Relaxed crystal structures

Cd3Ga2Te6 (C2), relaxed in HSE06:
{"group": "C2", "cell": {"a": 14.319, "b": 6.259, "c": 8.865, "beta": 110.8}, "sites": [["Cd", "2a", 0, 0, 0], ["Cd", "4c", 0.1572, 0.4669, 0.8125], ["Ga", "4c", 0.1696, 0.463, 0.342], ["Te", "4c", 0.015, 0.213, 0.286], ["Te", "4c", 0.1605, 0.7446, 0.5616], ["Te", "4c", 0.1686, 0.7053, 0.0928]]}
